Relaxed structures from a DFT study of Mo on Si's site at the Si core of the basal 90° Shockley partial in SiC (P63mc)

They can include metastable forms and reference structures, such as a clean host or a free molecule. Learned potentials proposed many of the starting structures, and made any amorphous part.

The defect in the perfect supercell (C448MoSi447, charge +1, net moment 1 μB), relaxed in r2SCAN:
896
Lattice="18.6574 -20.1532 -1.5388 18.6574 20.1532 1.5388 0 0 12.3107" pbc="T T T"
Si 17.763 -17.625 0
C 17.768 -15.736 0.001
Si 15.99 -15.111 0.001
Si 21.324 -15.111 0
C 15.992 -13.226 0
C 21.323 -13.225 0
Si 14.214 -12.594 0
Si 19.546 -12.593 0
Si 24.877 -12.594 0
C 14.215 -10.701 0
C 19.546 -10.7 0
C 24.876 -10.701 0
Si 10.662 -10.079 0
Si 15.992 -10.076 0
Si 21.323 -10.076 0
Si 26.653 -10.077 0
C 10.663 -8.19 -0.001
C 15.993 -8.189 0
C 21.323 -8.188 0
C 26.653 -8.189 0
Si 7.113 -7.562 -0.002
Si 12.44 -7.558 0
Si 17.77 -7.557 0
Si 23.099 -7.557 0
Si 28.428 -7.559 0
C 7.113 -5.666 -0.002
C 12.44 -5.664 -0.001
C 17.77 -5.663 0
C 23.099 -5.663 0
C 28.429 -5.664 0.001
Si 5.342 -5.046 -0.006
Si 10.665 -5.04 -0.001
Si 15.993 -5.039 0
Si 21.322 -5.039 0
Si 26.651 -5.04 0.001
Si 31.979 -5.042 0
C 5.353 -3.154 -0.011
C 10.665 -3.151 -0.001
C 15.993 -3.151 0
C 21.322 -3.151 0
C 26.652 -3.151 0.001
C 31.98 -3.152 0
Si 3.596 -2.509 -0.034
Si 8.892 -2.52 -0.002
Si 14.217 -2.52 0
Si 19.546 -2.52 0
Si 24.874 -2.52 0
Si 30.2 -2.52 0.001
C 3.558 -0.619 0.001
C 8.887 -0.625 -0.001
C 14.216 -0.625 0
C 19.546 -0.625 0
C 24.875 -0.625 0
C 30.205 -0.625 0.001
C 35.531 -0.625 0
Si 10.666 -0.001 -0.001
Si 15.993 -0.002 0
Si 21.322 -0.002 0
Si 26.651 -0.001 0
Si 31.977 0.001 0
C 18.654 -18.252 1.544
Si 20.437 -17.625 1.542
C 15.103 -15.738 1.54
C 20.434 -15.736 1.539
Si 18.657 -15.11 1.54
C 13.327 -13.227 1.539
C 18.657 -13.225 1.539
C 23.989 -13.225 1.539
Si 16.88 -12.593 1.539
Si 22.212 -12.593 1.539
C 11.55 -10.702 1.539
C 16.881 -10.7 1.539
C 22.211 -10.7 1.539
Si 13.327 -10.077 1.539
Si 18.657 -10.076 1.539
Si 23.988 -10.076 1.539
C 7.998 -8.191 1.538
C 13.328 -8.189 1.538
C 18.658 -8.188 1.539
C 23.988 -8.189 1.539
C 29.318 -8.189 1.539
Si 9.776 -7.56 1.538
Si 15.105 -7.557 1.539
Si 20.434 -7.557 1.539
Si 25.764 -7.558 1.539
C 9.776 -5.664 1.538
C 15.105 -5.663 1.539
C 20.434 -5.663 1.539
C 25.764 -5.663 1.539
C 31.094 -5.664 1.54
Si 8.002 -5.042 1.537
Si 13.329 -5.04 1.538
Si 18.658 -5.039 1.539
Si 23.987 -5.039 1.539
Si 29.315 -5.04 1.54
C 8.002 -3.152 1.537
C 13.329 -3.151 1.538
C 18.658 -3.151 1.539
C 23.987 -3.151 1.539
C 29.316 -3.151 1.54
Si 6.232 -2.519 1.535
Si 11.554 -2.52 1.538
Si 16.882 -2.52 1.539
Si 22.21 -2.52 1.539
Si 27.538 -2.52 1.539
Si 32.858 -2.518 1.539
C 6.222 -0.625 1.538
C 11.551 -0.625 1.538
C 16.881 -0.625 1.539
C 22.211 -0.625 1.539
C 27.54 -0.625 1.539
C 32.869 -0.625 1.54
C 0.885 -0.53 1.547
Si 2.701 0.026 1.548
Si 8.003 0.001 1.538
Si 13.329 -0.002 1.538
Si 18.658 -0.002 1.539
Si 23.987 -0.002 1.539
Si 29.314 0 1.54
Si 34.639 0.006 1.542
C 2.673 1.902 1.539
C 7.998 1.888 1.538
C 13.328 1.887 1.539
C 18.658 1.887 1.539
C 23.988 1.887 1.539
C 29.317 1.888 1.54
C 34.648 1.889 1.54
Si 4.453 2.53 1.538
Si 9.777 2.519 1.538
Si 15.105 2.517 1.539
Si 20.434 2.517 1.539
Si 25.764 2.518 1.539
Si 31.092 2.521 1.54
C 4.445 4.419 1.539
C 9.774 4.413 1.539
C 15.104 4.412 1.539
C 20.434 4.412 1.539
C 25.765 4.413 1.539
C 31.095 4.414 1.539
Si 7.998 5.039 1.539
Si 13.327 5.036 1.539
Si 18.658 5.034 1.539
Si 23.988 5.035 1.539
Si 29.317 5.037 1.539
C 7.996 6.926 1.539
C 13.326 6.925 1.539
C 18.657 6.924 1.539
C 23.988 6.924 1.538
C 29.319 6.926 1.539
Si 11.55 7.556 1.539
Si 16.88 7.552 1.539
Si 22.212 7.553 1.538
Si 27.542 7.556 1.539
C 16.88 9.449 1.539
C 22.212 9.449 1.538
C 11.549 9.451 1.539
C 27.543 9.451 1.538
Si 13.325 10.072 1.539
Si 18.657 10.067 1.538
Si 23.991 10.069 1.537
C 13.325 11.963 1.539
C 18.656 11.96 1.537
C 23.992 11.959 1.535
Si 15.1 12.589 1.538
Si 20.437 12.578 1.535
C 15.102 14.488 1.539
C 20.436 14.479 1.535
Si 18.649 15.06 1.524
C 18.625 16.955 1.45
Si 16.845 17.638 1.529
Si 18.633 -20.125 1.579
Si 17.762 -17.623 3.087
C 17.767 -15.735 3.079
Si 15.989 -15.111 3.079
Si 21.324 -15.111 3.079
C 15.991 -13.225 3.078
C 21.323 -13.226 3.078
Si 14.214 -12.594 3.078
Si 19.546 -12.593 3.078
Si 24.878 -12.594 3.078
C 14.215 -10.701 3.078
C 19.546 -10.7 3.078
C 24.876 -10.701 3.078
Si 10.662 -10.079 3.077
Si 15.992 -10.076 3.078
Si 21.323 -10.076 3.078
Si 26.653 -10.077 3.078
C 10.663 -8.19 3.077
C 15.993 -8.189 3.077
C 21.323 -8.188 3.078
C 26.653 -8.189 3.078
Si 7.112 -7.562 3.077
Si 12.44 -7.558 3.077
Si 17.77 -7.557 3.078
Si 23.099 -7.557 3.078
Si 28.428 -7.559 3.078
C 7.112 -5.666 3.077
C 12.44 -5.664 3.077
C 17.77 -5.663 3.078
C 23.099 -5.663 3.078
C 28.429 -5.664 3.078
Si 5.34 -5.048 3.078
Si 10.665 -5.04 3.077
Si 15.993 -5.039 3.077
Si 21.322 -5.039 3.078
Si 26.651 -5.04 3.078
Si 31.978 -5.041 3.079
C 5.344 -3.156 3.077
C 10.665 -3.151 3.077
C 15.993 -3.151 3.077
C 21.323 -3.151 3.078
C 26.652 -3.151 3.078
C 31.979 -3.151 3.08
Si 3.584 -2.515 3.099
Si 8.891 -2.52 3.077
Si 14.217 -2.52 3.077
Si 19.546 -2.52 3.078
Si 24.874 -2.52 3.078
Si 30.199 -2.519 3.079
C 3.56 -0.625 3.081
C 8.887 -0.625 3.077
C 14.216 -0.625 3.077
C 19.546 -0.625 3.077
C 24.875 -0.625 3.078
C 30.204 -0.625 3.079
C 35.528 -0.621 3.085
Si 5.344 0.004 3.079
Si 10.666 -0.001 3.077
Si 15.993 -0.002 3.077
Si 21.322 -0.002 3.078
Si 26.651 -0.001 3.078
Si 31.977 0.002 3.08
C 5.333 1.889 3.078
C 10.663 1.887 3.077
C 15.993 1.887 3.078
C 21.323 1.887 3.078
C 26.653 1.887 3.078
C 31.982 1.888 3.079
Si 7.113 2.522 3.078
Si 12.441 2.518 3.078
Si 17.77 2.517 3.078
Si 23.099 2.517 3.078
Si 28.428 2.519 3.078
Si 33.756 2.523 3.08
C 7.109 4.414 3.078
C 12.439 4.413 3.078
C 17.769 4.412 3.078
C 23.1 4.412 3.078
C 28.43 4.413 3.078
Si 5.334 5.042 3.079
Si 10.663 5.037 3.078
Si 15.992 5.035 3.078
Si 21.323 5.034 3.078
Si 26.653 5.036 3.078
Si 31.982 5.039 3.078
C 10.661 6.926 3.078
C 15.992 6.924 3.078
C 21.323 6.924 3.077
C 26.654 6.925 3.077
Si 8.885 7.557 3.078
Si 14.214 7.554 3.078
Si 19.546 7.552 3.077
Si 24.877 7.554 3.077
Si 30.207 7.557 3.078
C 19.546 9.449 3.077
C 24.878 9.45 3.077
C 8.884 9.452 3.078
C 14.214 9.45 3.078
Si 10.66 10.075 3.078
Si 15.99 10.069 3.078
Si 21.324 10.067 3.077
Si 26.655 10.073 3.077
C 15.99 11.961 3.078
C 21.325 11.96 3.077
Si 12.435 12.593 3.078
Si 17.765 12.581 3.078
Si 23.109 12.578 3.076
C 17.766 14.485 3.079
C 23.116 14.473 3.075
Si 15.984 15.108 3.079
Si 21.342 15.061 3.076
C 15.987 17.002 3.078
C 21.42 16.957 3.057
Mo 19.547 17.633 3.081
Si 18.652 -20.146 4.628
C 18.656 -18.262 4.619
Si 20.434 -17.629 4.619
C 15.102 -15.738 4.618
C 20.434 -15.738 4.617
Si 18.657 -15.11 4.618
C 13.326 -13.226 4.617
C 18.658 -13.225 4.617
C 23.988 -13.226 4.616
Si 16.88 -12.593 4.617
Si 22.212 -12.594 4.617
C 11.55 -10.702 4.616
C 16.881 -10.7 4.617
C 22.211 -10.701 4.617
Si 13.327 -10.077 4.616
Si 18.658 -10.076 4.617
Si 23.988 -10.076 4.617
C 7.998 -8.19 4.616
C 13.328 -8.189 4.616
C 18.658 -8.188 4.617
C 23.988 -8.189 4.617
C 29.318 -8.19 4.617
Si 9.776 -7.559 4.616
Si 15.105 -7.557 4.616
Si 20.434 -7.557 4.617
Si 25.764 -7.558 4.617
C 9.776 -5.664 4.616
C 15.105 -5.663 4.616
C 20.434 -5.663 4.617
C 25.764 -5.663 4.617
C 31.094 -5.664 4.618
Si 8.002 -5.042 4.616
Si 13.329 -5.04 4.616
Si 18.658 -5.039 4.616
Si 23.987 -5.039 4.617
Si 29.315 -5.04 4.617
C 8.002 -3.152 4.616
C 13.329 -3.151 4.616
C 18.658 -3.151 4.616
C 23.987 -3.151 4.617
C 29.315 -3.151 4.618
Si 6.232 -2.519 4.62
Si 11.554 -2.52 4.616
Si 16.882 -2.52 4.616
Si 22.21 -2.52 4.617
Si 27.537 -2.52 4.617
Si 32.853 -2.518 4.625
C 0.888 -0.621 4.628
C 6.223 -0.625 4.617
C 11.552 -0.625 4.616
C 16.881 -0.625 4.616
C 22.211 -0.625 4.617
C 27.54 -0.625 4.617
C 32.866 -0.624 4.62
Si 2.669 0.007 4.623
Si 8.003 0 4.617
Si 13.329 -0.001 4.616
Si 18.658 -0.002 4.616
Si 23.987 -0.002 4.617
Si 29.314 0 4.618
Si 34.636 0.006 4.627
C 2.666 1.889 4.617
C 7.998 1.888 4.617
C 13.328 1.887 4.616
C 18.658 1.887 4.616
C 23.988 1.887 4.617
C 29.317 1.888 4.617
C 34.646 1.891 4.62
Si 4.446 2.523 4.617
Si 9.776 2.519 4.616
Si 15.105 2.518 4.616
Si 20.434 2.517 4.616
Si 25.763 2.518 4.617
Si 31.092 2.521 4.618
C 4.443 4.415 4.616
C 9.774 4.413 4.617
C 15.104 4.412 4.616
C 20.434 4.412 4.616
C 25.765 4.413 4.617
C 31.095 4.414 4.617
Si 7.998 5.039 4.617
Si 13.327 5.036 4.617
Si 18.657 5.034 4.616
Si 23.988 5.035 4.617
Si 29.317 5.038 4.617
C 7.996 6.926 4.617
C 13.326 6.925 4.617
C 18.657 6.924 4.616
C 23.988 6.924 4.616
C 29.319 6.926 4.617
Si 11.55 7.556 4.617
Si 16.88 7.553 4.617
Si 22.212 7.553 4.616
Si 27.542 7.556 4.616
C 16.88 9.45 4.617
C 22.212 9.449 4.617
C 11.549 9.451 4.617
C 27.543 9.451 4.616
Si 13.325 10.073 4.617
Si 18.657 10.067 4.617
Si 23.991 10.069 4.617
C 13.325 11.963 4.617
C 18.657 11.961 4.617
C 23.991 11.959 4.618
Si 15.1 12.591 4.617
Si 20.436 12.581 4.618
C 15.102 14.489 4.618
C 20.434 14.486 4.617
Si 18.651 15.075 4.626
Si 16.829 17.641 4.636
C 18.6 16.988 4.71
Si 17.765 -17.628 6.157
C 17.768 -15.737 6.156
Si 15.99 -15.112 6.156
Si 21.324 -15.112 6.155
C 15.992 -13.226 6.156
C 21.323 -13.226 6.155
Si 14.214 -12.594 6.156
Si 19.546 -12.593 6.156
Si 24.877 -12.595 6.155
C 14.215 -10.701 6.155
C 19.546 -10.7 6.155
C 24.876 -10.701 6.155
Si 10.663 -10.078 6.155
Si 15.992 -10.076 6.155
Si 21.323 -10.076 6.155
Si 26.653 -10.077 6.155
C 10.663 -8.19 6.155
C 15.993 -8.189 6.155
C 21.323 -8.188 6.155
C 26.653 -8.189 6.156
Si 7.111 -7.56 6.155
Si 12.44 -7.558 6.155
Si 17.77 -7.557 6.155
Si 23.099 -7.557 6.155
Si 28.428 -7.559 6.156
C 7.109 -5.664 6.154
C 12.44 -5.664 6.155
C 17.77 -5.663 6.155
C 23.099 -5.663 6.155
C 28.429 -5.664 6.156
Si 5.336 -5.042 6.155
Si 10.665 -5.04 6.155
Si 15.993 -5.039 6.155
Si 21.322 -5.039 6.155
Si 26.651 -5.04 6.156
Si 31.977 -5.042 6.158
C 5.335 -3.151 6.154
C 10.665 -3.151 6.154
C 15.993 -3.151 6.155
C 21.323 -3.151 6.155
C 26.651 -3.151 6.156
C 31.975 -3.152 6.161
Si 3.564 -2.518 6.16
Si 8.891 -2.52 6.155
Si 14.218 -2.52 6.155
Si 19.546 -2.52 6.155
Si 24.874 -2.52 6.156
Si 30.198 -2.519 6.158
C 3.556 -0.624 6.157
C 8.887 -0.625 6.155
C 14.216 -0.625 6.155
C 19.546 -0.625 6.155
C 24.875 -0.625 6.156
C 30.203 -0.625 6.157
C 35.535 -0.623 6.159
Si 5.336 0.002 6.156
Si 10.666 -0.001 6.155
Si 15.993 -0.002 6.155
Si 21.322 -0.002 6.155
Si 26.65 -0.001 6.156
Si 31.976 0.002 6.159
C 5.332 1.888 6.155
C 10.663 1.887 6.155
C 15.993 1.887 6.155
C 21.323 1.887 6.155
C 26.652 1.887 6.156
C 31.981 1.889 6.157
Si 7.111 2.521 6.155
Si 12.44 2.518 6.155
Si 17.77 2.517 6.155
Si 23.099 2.517 6.155
Si 28.427 2.519 6.156
Si 33.755 2.523 6.159
C 7.108 4.414 6.155
C 12.439 4.413 6.155
C 17.769 4.412 6.155
C 23.1 4.412 6.155
C 28.43 4.413 6.156
Si 5.333 5.04 6.156
Si 10.663 5.037 6.155
Si 15.992 5.035 6.155
Si 21.323 5.034 6.155
Si 26.652 5.036 6.155
Si 31.982 5.04 6.156
C 10.661 6.926 6.155
C 15.992 6.925 6.155
C 21.323 6.924 6.155
C 26.654 6.925 6.155
Si 8.885 7.557 6.155
Si 14.215 7.554 6.155
Si 19.546 7.552 6.155
Si 24.877 7.554 6.155
Si 30.207 7.557 6.155
C 19.546 9.449 6.155
C 24.878 9.449 6.156
C 8.884 9.452 6.155
C 14.214 9.45 6.155
Si 10.66 10.074 6.156
Si 15.99 10.07 6.156
Si 21.324 10.069 6.156
Si 26.655 10.073 6.155
C 15.99 11.962 6.156
C 21.324 11.961 6.156
Si 12.435 12.593 6.156
Si 17.765 12.583 6.159
Si 23.103 12.59 6.155
C 17.762 14.484 6.163
C 23.101 14.488 6.153
Si 15.981 15.109 6.16
Si 21.327 15.108 6.159
C 15.971 17.001 6.171
C 21.325 17.003 6.155
Si 19.554 17.641 6.202
Si 18.653 -20.145 7.691
C 18.656 -18.261 7.694
Si 20.434 -17.628 7.693
C 15.102 -15.738 7.695
C 20.434 -15.737 7.694
Si 18.657 -15.11 7.693
C 13.326 -13.227 7.694
C 18.658 -13.225 7.694
C 23.988 -13.226 7.694
Si 16.88 -12.593 7.694
Si 22.212 -12.594 7.694
C 11.55 -10.702 7.694
C 16.881 -10.7 7.694
C 22.211 -10.701 7.694
Si 13.327 -10.077 7.694
Si 18.658 -10.076 7.694
Si 23.988 -10.077 7.694
C 7.997 -8.19 7.693
C 13.328 -8.189 7.694
C 18.658 -8.188 7.694
C 23.988 -8.189 7.694
C 29.317 -8.19 7.695
Si 9.776 -7.559 7.693
Si 15.105 -7.557 7.694
Si 20.434 -7.557 7.694
Si 25.764 -7.558 7.694
C 9.775 -5.664 7.693
C 15.105 -5.663 7.694
C 20.434 -5.663 7.694
C 25.764 -5.664 7.695
C 31.092 -5.665 7.695
Si 8.001 -5.041 7.693
Si 13.329 -5.04 7.694
Si 18.658 -5.039 7.694
Si 23.987 -5.039 7.694
Si 29.314 -5.041 7.695
C 8 -3.151 7.692
C 13.329 -3.151 7.693
C 18.658 -3.151 7.694
C 23.987 -3.151 7.694
C 29.314 -3.152 7.696
Si 6.228 -2.519 7.692
Si 11.555 -2.52 7.693
Si 16.882 -2.52 7.694
Si 22.21 -2.52 7.694
Si 27.537 -2.52 7.695
Si 32.864 -2.519 7.696
C 0.889 -0.623 7.698
C 6.221 -0.625 7.693
C 11.552 -0.625 7.693
C 16.881 -0.625 7.694
C 22.211 -0.625 7.694
C 27.539 -0.625 7.695
C 32.869 -0.625 7.696
Si 2.668 0.004 7.696
Si 8.001 0 7.693
Si 13.329 -0.001 7.694
Si 18.658 -0.002 7.694
Si 23.986 -0.002 7.694
Si 29.313 0 7.696
Si 34.642 0.003 7.697
C 2.666 1.889 7.695
C 7.997 1.888 7.694
C 13.328 1.887 7.694
C 18.658 1.887 7.694
C 23.988 1.887 7.694
C 29.317 1.888 7.695
C 34.647 1.889 7.696
Si 4.445 2.522 7.694
Si 9.776 2.519 7.694
Si 15.105 2.518 7.694
Si 20.434 2.517 7.694
Si 25.763 2.518 7.695
Si 31.091 2.521 7.695
C 4.442 4.415 7.694
C 9.773 4.413 7.694
C 15.104 4.412 7.694
C 20.434 4.412 7.694
C 25.765 4.413 7.694
C 31.094 4.414 7.695
Si 7.998 5.038 7.694
Si 13.327 5.036 7.694
Si 18.657 5.034 7.694
Si 23.988 5.035 7.694
Si 29.317 5.038 7.695
C 7.996 6.926 7.694
C 13.326 6.925 7.694
C 18.657 6.924 7.694
C 23.988 6.925 7.694
C 29.319 6.926 7.694
Si 11.55 7.556 7.694
Si 16.88 7.553 7.694
Si 22.212 7.553 7.694
Si 27.542 7.556 7.694
C 16.88 9.45 7.694
C 22.212 9.45 7.694
C 11.549 9.451 7.694
C 27.543 9.451 7.694
Si 13.325 10.073 7.694
Si 18.657 10.069 7.694
Si 23.99 10.072 7.694
C 13.325 11.963 7.695
C 18.658 11.961 7.695
C 23.989 11.963 7.693
Si 15.1 12.591 7.696
Si 20.435 12.59 7.694
C 15.099 14.487 7.697
C 20.434 14.489 7.693
Si 18.657 15.109 7.7
C 18.652 17 7.711
Si 16.872 17.636 7.702
Si 17.763 -17.622 9.227
C 17.767 -15.734 9.232
Si 15.989 -15.111 9.233
Si 21.324 -15.111 9.232
C 15.991 -13.225 9.233
C 21.323 -13.225 9.233
Si 14.214 -12.594 9.233
Si 19.546 -12.593 9.233
Si 24.877 -12.594 9.233
C 14.215 -10.701 9.233
C 19.546 -10.7 9.233
C 24.876 -10.701 9.233
Si 10.663 -10.078 9.232
Si 15.992 -10.076 9.233
Si 21.323 -10.076 9.233
Si 26.653 -10.077 9.233
C 10.663 -8.19 9.232
C 15.993 -8.189 9.233
C 21.323 -8.188 9.233
C 26.653 -8.189 9.233
Si 7.111 -7.56 9.232
Si 12.44 -7.558 9.232
Si 17.77 -7.557 9.233
Si 23.099 -7.557 9.233
Si 28.428 -7.559 9.233
C 7.11 -5.664 9.231
C 12.44 -5.664 9.232
C 17.77 -5.663 9.233
C 23.099 -5.663 9.233
C 28.428 -5.664 9.234
Si 5.336 -5.042 9.23
Si 10.666 -5.04 9.232
Si 15.993 -5.039 9.233
Si 21.322 -5.039 9.233
Si 26.651 -5.04 9.234
Si 31.978 -5.042 9.233
C 5.336 -3.151 9.229
C 10.666 -3.151 9.231
C 15.993 -3.151 9.233
C 21.323 -3.151 9.233
C 26.651 -3.151 9.234
C 31.979 -3.152 9.233
Si 3.565 -2.518 9.224
Si 8.893 -2.52 9.23
Si 14.218 -2.52 9.232
Si 19.546 -2.52 9.233
Si 24.874 -2.52 9.233
Si 30.2 -2.52 9.234
C 3.556 -0.624 9.234
C 8.887 -0.625 9.232
C 14.216 -0.625 9.232
C 19.546 -0.625 9.233
C 24.875 -0.625 9.233
C 30.204 -0.625 9.234
C 35.536 -0.624 9.234
Si 5.336 0.002 9.232
Si 10.666 -0.001 9.232
Si 15.993 -0.002 9.233
Si 21.322 -0.002 9.233
Si 26.65 -0.001 9.234
Si 31.977 0.001 9.233
C 5.332 1.889 9.233
C 10.663 1.887 9.232
C 15.993 1.887 9.233
C 21.323 1.887 9.233
C 26.652 1.887 9.234
C 31.982 1.888 9.234
Si 7.111 2.521 9.232
Si 12.441 2.518 9.233
Si 17.77 2.517 9.233
Si 23.099 2.517 9.233
Si 28.427 2.519 9.234
Si 33.756 2.523 9.233
C 7.108 4.414 9.233
C 12.439 4.413 9.233
C 17.769 4.412 9.233
C 23.1 4.412 9.233
C 28.43 4.413 9.233
Si 5.333 5.04 9.233
Si 10.663 5.037 9.233
Si 15.992 5.035 9.233
Si 21.323 5.034 9.233
Si 26.652 5.036 9.233
Si 31.982 5.039 9.234
C 10.661 6.926 9.233
C 15.992 6.924 9.233
C 21.323 6.924 9.232
C 26.654 6.925 9.233
Si 8.885 7.557 9.233
Si 14.215 7.554 9.233
Si 19.546 7.552 9.232
Si 24.877 7.555 9.233
Si 30.207 7.557 9.233
C 19.547 9.448 9.232
C 8.884 9.451 9.233
C 14.215 9.45 9.233
C 24.878 9.45 9.232
Si 10.66 10.074 9.233
Si 15.991 10.07 9.233
Si 21.324 10.071 9.232
Si 26.655 10.073 9.232
C 15.991 11.961 9.233
C 21.324 11.963 9.232
Si 12.435 12.593 9.234
Si 17.766 12.588 9.233
Si 23.102 12.592 9.232
C 17.766 14.486 9.232
C 23.101 14.489 9.231
Si 15.987 15.11 9.234
Si 21.326 15.111 9.232
C 15.986 17 9.236
C 21.325 17.003 9.23
Si 19.549 17.636 9.234
Si 18.632 -20.127 10.75
C 18.653 -18.251 10.767
Si 20.436 -17.625 10.769
C 15.103 -15.738 10.772
C 20.434 -15.736 10.772
Si 18.657 -15.11 10.772
C 13.327 -13.227 10.772
C 18.657 -13.225 10.772
C 23.989 -13.225 10.772
Si 16.88 -12.593 10.772
Si 22.212 -12.593 10.772
C 11.55 -10.702 10.772
C 16.881 -10.7 10.772
C 22.211 -10.7 10.772
Si 13.327 -10.077 10.772
Si 18.658 -10.076 10.772
Si 23.988 -10.077 10.772
C 7.998 -8.191 10.77
C 13.328 -8.189 10.771
C 18.658 -8.188 10.772
C 23.988 -8.189 10.772
C 29.318 -8.19 10.772
Si 9.776 -7.559 10.771
Si 15.105 -7.557 10.772
Si 20.434 -7.557 10.772
Si 25.764 -7.558 10.772
C 9.776 -5.664 10.77
C 15.105 -5.663 10.772
C 20.434 -5.663 10.772
C 25.764 -5.664 10.773
C 31.094 -5.665 10.773
Si 8.003 -5.041 10.769
Si 13.329 -5.04 10.771
Si 18.658 -5.039 10.772
Si 23.987 -5.039 10.772
Si 29.315 -5.041 10.773
C 8.005 -3.152 10.767
C 13.329 -3.151 10.771
C 18.658 -3.151 10.772
C 23.987 -3.151 10.772
C 29.316 -3.151 10.773
Si 6.237 -2.519 10.761
Si 11.554 -2.52 10.771
Si 16.882 -2.52 10.772
Si 22.21 -2.52 10.772
Si 27.537 -2.52 10.773
Si 32.859 -2.519 10.77
C 0.887 -0.619 10.773
C 6.223 -0.624 10.77
C 11.552 -0.625 10.771
C 16.881 -0.625 10.772
C 22.211 -0.625 10.772
C 27.54 -0.625 10.773
C 32.868 -0.625 10.772
Si 2.669 0.008 10.769
Si 8.003 0.001 10.77
Si 13.329 -0.002 10.771
Si 18.658 -0.002 10.772
Si 23.986 -0.002 10.772
Si 29.314 0 10.773
Si 34.639 0.004 10.766
C 2.666 1.891 10.772
C 7.998 1.888 10.771
C 13.328 1.887 10.771
C 18.658 1.887 10.772
C 23.988 1.887 10.772
C 29.317 1.888 10.773
C 34.647 1.89 10.772
Si 4.446 2.524 10.771
Si 9.777 2.52 10.771
Si 15.105 2.517 10.771
Si 20.434 2.517 10.772
Si 25.763 2.518 10.772
Si 31.092 2.52 10.773
C 4.443 4.415 10.772
C 9.774 4.413 10.772
C 15.104 4.412 10.772
C 20.434 4.412 10.772
C 25.765 4.413 10.772
C 31.095 4.414 10.773
Si 7.998 5.039 10.771
Si 13.327 5.036 10.772
Si 18.658 5.034 10.771
Si 23.988 5.035 10.772
Si 29.317 5.038 10.772
C 7.996 6.926 10.772
C 13.326 6.925 10.772
C 18.657 6.924 10.771
C 23.988 6.924 10.771
C 29.319 6.926 10.772
Si 11.55 7.556 10.772
Si 16.88 7.553 10.771
Si 22.212 7.553 10.771
Si 27.542 7.556 10.772
C 16.88 9.449 10.772
C 22.212 9.449 10.771
C 11.549 9.451 10.772
C 27.543 9.451 10.771
Si 13.325 10.072 10.772
Si 18.658 10.067 10.77
Si 23.99 10.072 10.771
C 13.325 11.962 10.772
C 18.659 11.958 10.769
C 23.989 11.963 10.77
Si 15.099 12.59 10.771
Si 20.435 12.589 10.77
C 15.1 14.487 10.771
C 20.434 14.488 10.77
Si 18.657 15.106 10.766
C 18.655 16.998 10.758
Si 16.876 17.635 10.768
Si 5.343 0.006 12.308
C 5.334 1.891 12.31
C 10.663 1.887 12.31
C 15.993 1.887 12.31
C 21.323 1.887 12.311
C 26.652 1.887 12.311
C 31.982 1.888 12.312
Si 7.114 2.522 12.31
Si 12.441 2.518 12.31
Si 17.77 2.517 12.31
Si 23.099 2.517 12.311
Si 28.428 2.519 12.311
Si 33.756 2.523 12.31
C 7.109 4.415 12.31
C 12.439 4.413 12.311
C 17.769 4.412 12.31
C 23.1 4.412 12.311
C 28.43 4.413 12.311
Si 5.334 5.042 12.31
Si 10.663 5.037 12.31
Si 15.992 5.035 12.31
Si 21.323 5.034 12.31
Si 26.653 5.036 12.311
Si 31.982 5.039 12.311
C 10.661 6.926 12.311
C 15.992 6.924 12.31
C 21.323 6.924 12.31
C 26.654 6.925 12.31
Si 8.885 7.557 12.311
Si 14.214 7.554 12.311
Si 19.546 7.552 12.31
Si 24.877 7.554 12.31
Si 30.207 7.557 12.311
C 14.214 9.449 12.311
C 19.546 9.449 12.31
C 24.878 9.449 12.309
C 8.884 9.452 12.311
Si 10.66 10.074 12.311
Si 15.989 10.068 12.31
Si 21.324 10.068 12.309
Si 26.655 10.073 12.31
C 15.989 11.959 12.31
C 21.325 11.96 12.308
Si 12.435 12.593 12.311
Si 17.764 12.577 12.304
Si 23.103 12.589 12.309
C 17.762 14.472 12.298
C 23.102 14.488 12.309
Si 15.985 15.104 12.308
Si 21.328 15.108 12.305
C 15.983 16.997 12.305
C 21.328 17.004 12.303
Si 19.556 17.644 12.267
